Relaxed crystal structures

BiGa35Se36 (P3m1), relaxed in HSE06+D3:
{"group": "P3m1", "cell": {"a": 11.255, "c": 15.723}, "sites": [["Bi", "1a", 0, 0, 0], ["Ga", "1a", 0, 0, 0.1824], ["Ga", "1b", "1/3", "2/3", 0.0279], ["Ga", "1b", "1/3", "2/3", 0.1826], ["Ga", "1c", "2/3", "1/3", 0.0287], ["Ga", "1c", "2/3", "1/3", 0.1832], ["Ga", "3d", 0.2226, 0.7774, 0.5265], ["Ga", "3d", 0.2228, 0.7772, 0.6811], ["Ga", "3d", 0.5557, 0.4443, 0.5274], ["Ga", "3d", 0.5558, 0.4442, 0.6822], ["Ga", "3d", 0.8885, 0.1115, 0.6826], ["Ga", "3d", 0.889, 0.111, 0.5278], ["Ga", "6e", 0.3321, 0.0012, 0.1846], ["Ga", "6e", 0.3356, 0.001, 0.0299], ["Se", "1a", 0, 0, 0.4548], ["Se", "1a", 0, 0, 0.7553], ["Se", "1b", "1/3", "2/3", 0.4529], ["Se", "1b", "1/3", "2/3", 0.7553], ["Se", "1c", "2/3", "1/3", 0.4544], ["Se", "1c", "2/3", "1/3", 0.7559], ["Se", "3d", 0.2222, 0.7778, 0.2559], ["Se", "3d", 0.2216, 0.7784, 0.9564], ["Se", "3d", 0.5555, 0.4445, 0.2561], ["Se", "3d", 0.5547, 0.4453, 0.9574], ["Se", "3d", 0.8672, 0.1328, 0.9422], ["Se", "3d", 0.8888, 0.1112, 0.259], ["Se", "6e", 0.0012, 0.3344, 0.7546], ["Se", "6e", 0.3333, 0.0004, 0.4546]]}

Ga35BSe36 (P3m1), relaxed in HSE06+D3:
{"group": "P3m1", "cell": {"a": 11.141, "c": 15.671}, "sites": [["Ga", "1a", 0, 0, 0], ["Ga", "1a", 0, 0, 0.155], ["Ga", "1b", "1/3", "2/3", 0], ["Ga", "1b", "1/3", "2/3", 0.1554], ["Ga", "1c", "2/3", "1/3", 0.0224], ["Ga", "3d", 0.1114, 0.8886, 0.5], ["Ga", "3d", 0.1115, 0.8885, 0.6551], ["Ga", "3d", 0.4451, 0.5549, 0.4999], ["Ga", "3d", 0.445, 0.555, 0.6551], ["Ga", "3d", 0.7777, 0.2223, 0.5007], ["Ga", "3d", 0.7776, 0.2224, 0.6557], ["Ga", "6e", 0.0007, 0.3364, 0.1547], ["Ga", "6e", 0.0017, 0.3342, 0.0001], ["B", "1c", "2/3", "1/3", 0.1574], ["Se", "1a", 0, 0, 0.4265], ["Se", "1a", 0, 0, 0.7284], ["Se", "1b", "1/3", "2/3", 0.427], ["Se", "1b", "1/3", "2/3", 0.7281], ["Se", "1c", "2/3", "1/3", 0.4265], ["Se", "1c", "2/3", "1/3", 0.7305], ["Se", "3d", 0.111, 0.889, 0.2296], ["Se", "3d", 0.1109, 0.8891, 0.9255], ["Se", "3d", 0.444, 0.556, 0.2311], ["Se", "3d", 0.4442, 0.5558, 0.9254], ["Se", "3d", 0.765, 0.235, 0.2173], ["Se", "3d", 0.7734, 0.2266, 0.9347], ["Se", "6e", 0.3333, 0.0002, 0.7298], ["Se", "6e", 0.3336, 0.0008, 0.4255]]}

ScGa35Se36 (P3m1), relaxed in HSE06+D3:
{"group": "P3m1", "cell": {"a": 11.219, "c": 15.703}, "sites": [["Sc", "1a", 0, 0, 0], ["Ga", "1a", 0, 0, 0.1778], ["Ga", "1b", "1/3", "2/3", 0.0376], ["Ga", "1b", "1/3", "2/3", 0.1924], ["Ga", "1c", "2/3", "1/3", 0.0379], ["Ga", "1c", "2/3", "1/3", 0.1927], ["Ga", "3d", 0.2225, 0.7775, 0.5357], ["Ga", "3d", 0.2227, 0.7773, 0.6903], ["Ga", "3d", 0.5558, 0.4442, 0.5364], ["Ga", "3d", 0.5559, 0.4441, 0.6913], ["Ga", "3d", 0.8882, 0.1118, 0.6924], ["Ga", "3d", 0.8894, 0.1106, 0.5372], ["Ga", "6e", 0.0007, 0.3351, 0.0388], ["Ga", "6e", 0.3317, 0.0017, 0.1937], ["Se", "1a", 0, 0, 0.4632], ["Se", "1a", 0, 0, 0.7669], ["Se", "1b", "1/3", "2/3", 0.4619], ["Se", "1b", "1/3", "2/3", 0.7646], ["Se", "1c", "2/3", "1/3", 0.4628], ["Se", "1c", "2/3", "1/3", 0.7657], ["Se", "3d", 0.2221, 0.7779, 0.2652], ["Se", "3d", 0.2222, 0.7778, 0.9643], ["Se", "3d", 0.5554, 0.4446, 0.2654], ["Se", "3d", 0.5551, 0.4449, 0.9653], ["Se", "3d", 0.8764, 0.1236, 0.9548], ["Se", "3d", 0.8909, 0.1091, 0.2652], ["Se", "6e", 0.0011, 0.3346, 0.7644], ["Se", "6e", 0.3332, 0.0006, 0.4636]]}

Ga36TeSe35 (P3m1), relaxed in HSE06+D3:
{"group": "P3m1", "cell": {"a": 11.212, "c": 15.741}, "sites": [["Ga", "1a", 0, 0, 0], ["Ga", "1a", 0, 0, 0.1544], ["Ga", "1b", "1/3", "2/3", 0.0002], ["Ga", "1b", "1/3", "2/3", 0.1548], ["Ga", "1c", "2/3", "1/3", 0.0007], ["Ga", "1c", "2/3", "1/3", 0.1554], ["Ga", "3d", 0.1123, 0.8877, 0.6562], ["Ga", "3d", 0.1151, 0.8849, 0.502], ["Ga", "3d", 0.4445, 0.5555, 0.6567], ["Ga", "3d", 0.4445, 0.5555, 0.5022], ["Ga", "3d", 0.7781, 0.2219, 0.5013], ["Ga", "3d", 0.778, 0.222, 0.6558], ["Ga", "6e", 0.3337, 0.0002, 0], ["Ga", "6e", 0.3342, 0.0003, 0.1545], ["Te", "1a", 0, 0, 0.4177], ["Se", "1a", 0, 0, 0.7269], ["Se", "1b", "1/3", "2/3", 0.4289], ["Se", "1b", "1/3", "2/3", 0.7299], ["Se", "1c", "2/3", "1/3", 0.4285], ["Se", "1c", "2/3", "1/3", 0.7286], ["Se", "3d", 0.1112, 0.8888, 0.927], ["Se", "3d", 0.1116, 0.8884, 0.227], ["Se", "3d", 0.4444, 0.5556, 0.2283], ["Se", "3d", 0.4444, 0.5556, 0.9268], ["Se", "3d", 0.7779, 0.2221, 0.2284], ["Se", "3d", 0.7776, 0.2224, 0.9268], ["Se", "6e", 0.0003, 0.3359, 0.4278], ["Se", "6e", 0.3338, 0.0005, 0.73]]}

InGa35Se36 (P3m1), relaxed in HSE06+D3:
{"group": "P3m1", "cell": {"a": 11.207, "c": 15.739}, "sites": [["In", "1a", 0, 0, 0], ["Ga", "1a", 0, 0, 0.1631], ["Ga", "1b", "1/3", "2/3", 0.1522], ["Ga", "1b", "1/3", "2/3", 0.9978], ["Ga", "1c", "2/3", "1/3", 0.1522], ["Ga", "1c", "2/3", "1/3", 0.9978], ["Ga", "3d", 0.1112, 0.8888, 0.498], ["Ga", "3d", 0.1112, 0.8888, 0.6525], ["Ga", "3d", 0.4442, 0.5558, 0.4978], ["Ga", "3d", 0.4442, 0.5558, 0.6523], ["Ga", "3d", 0.7775, 0.2225, 0.4977], ["Ga", "3d", 0.7774, 0.2226, 0.6522], ["Ga", "6e", 0.0006, 0.3325, 0.1525], ["Ga", "6e", 0.0015, 0.3336, 0.9976], ["Se", "1a", 0, 0, 0.4249], ["Se", "1a", 0, 0, 0.7259], ["Se", "1b", "1/3", "2/3", 0.424], ["Se", "1b", "1/3", "2/3", 0.7262], ["Se", "1c", "2/3", "1/3", 0.4238], ["Se", "1c", "2/3", "1/3", 0.7262], ["Se", "3d", 0.1131, 0.8869, 0.23], ["Se", "3d", 0.1165, 0.8835, 0.9189], ["Se", "3d", 0.4446, 0.5554, 0.2252], ["Se", "3d", 0.4447, 0.5553, 0.9251], ["Se", "3d", 0.7779, 0.2221, 0.2254], ["Se", "3d", 0.7781, 0.2219, 0.9252], ["Se", "6e", 0.3335, 0.0001, 0.4247], ["Se", "6e", 0.3338, 0.0003, 0.7254]]}

Ga36Se35S (P3m1), relaxed in HSE06+D3:
{"group": "P3m1", "cell": {"a": 11.171, "c": 15.706}, "sites": [["Ga", "1a", 0, 0, 0.0004], ["Ga", "1a", 0, 0, 0.1551], ["Ga", "1b", "1/3", "2/3", 0], ["Ga", "1b", "1/3", "2/3", 0.1547], ["Ga", "1c", "2/3", "1/3", 0.0002], ["Ga", "1c", "2/3", "1/3", 0.155], ["Ga", "3d", 0.111, 0.889, 0.4995], ["Ga", "3d", 0.1111, 0.8889, 0.6543], ["Ga", "3d", 0.4443, 0.5557, 0.5], ["Ga", "3d", 0.4443, 0.5557, 0.6547], ["Ga", "3d", 0.7753, 0.2247, 0.4997], ["Ga", "3d", 0.7771, 0.2229, 0.6546], ["Ga", "6e", 0.3334, 0.0001, 0.0004], ["Ga", "6e", 0.3336, 0.0004, 0.1552], ["Se", "1a", 0, 0, 0.4257], ["Se", "1a", 0, 0, 0.7281], ["Se", "1b", "1/3", "2/3", 0.4259], ["Se", "1b", "1/3", "2/3", 0.7289], ["Se", "1c", "2/3", "1/3", 0.7298], ["Se", "3d", 0.1112, 0.8888, 0.2288], ["Se", "3d", 0.1111, 0.8889, 0.9266], ["Se", "3d", 0.4444, 0.5556, 0.2286], ["Se", "3d", 0.4446, 0.5554, 0.9265], ["Se", "3d", 0.7776, 0.2224, 0.2292], ["Se", "3d", 0.7778, 0.2222, 0.9264], ["Se", "6e", 0.3333, 0.0002, 0.7281], ["Se", "6e", 0.3349, 0.0015, 0.4264], ["S", "1c", "2/3", "1/3", 0.4344]]}

Ga35AlSe36 (P3m1), relaxed in HSE06+D3:
{"group": "P3m1", "cell": {"a": 11.184, "c": 15.721}, "sites": [["Ga", "1a", 0, 0, 0], ["Ga", "1a", 0, 0, 0.1546], ["Ga", "1b", "1/3", "2/3", 0.0002], ["Ga", "1b", "1/3", "2/3", 0.1549], ["Ga", "1c", "2/3", "1/3", 0.0043], ["Ga", "3d", 0.1111, 0.8889, 0.5005], ["Ga", "3d", 0.1111, 0.8889, 0.6552], ["Ga", "3d", 0.4444, 0.5556, 0.5005], ["Ga", "3d", 0.4444, 0.5556, 0.6552], ["Ga", "3d", 0.7779, 0.2221, 0.5005], ["Ga", "3d", 0.7778, 0.2222, 0.6552], ["Ga", "6e", 0.0005, 0.3339, 0.1544], ["Ga", "6e", 0.3338, 0.001, 0.9997], ["Al", "1c", "2/3", "1/3", 0.162], ["Se", "1a", 0, 0, 0.4268], ["Se", "1a", 0, 0, 0.7288], ["Se", "1b", "1/3", "2/3", 0.4268], ["Se", "1b", "1/3", "2/3", 0.7288], ["Se", "1c", "2/3", "1/3", 0.4271], ["Se", "1c", "2/3", "1/3", 0.7287], ["Se", "3d", 0.1112, 0.8888, 0.2282], ["Se", "3d", 0.1111, 0.8889, 0.9266], ["Se", "3d", 0.4444, 0.5556, 0.2286], ["Se", "3d", 0.4444, 0.5556, 0.9267], ["Se", "3d", 0.777, 0.223, 0.9266], ["Se", "3d", 0.7785, 0.2215, 0.2293], ["Se", "6e", 0.0001, 0.3334, 0.4269], ["Se", "6e", 0, 0.3333, 0.7287]]}
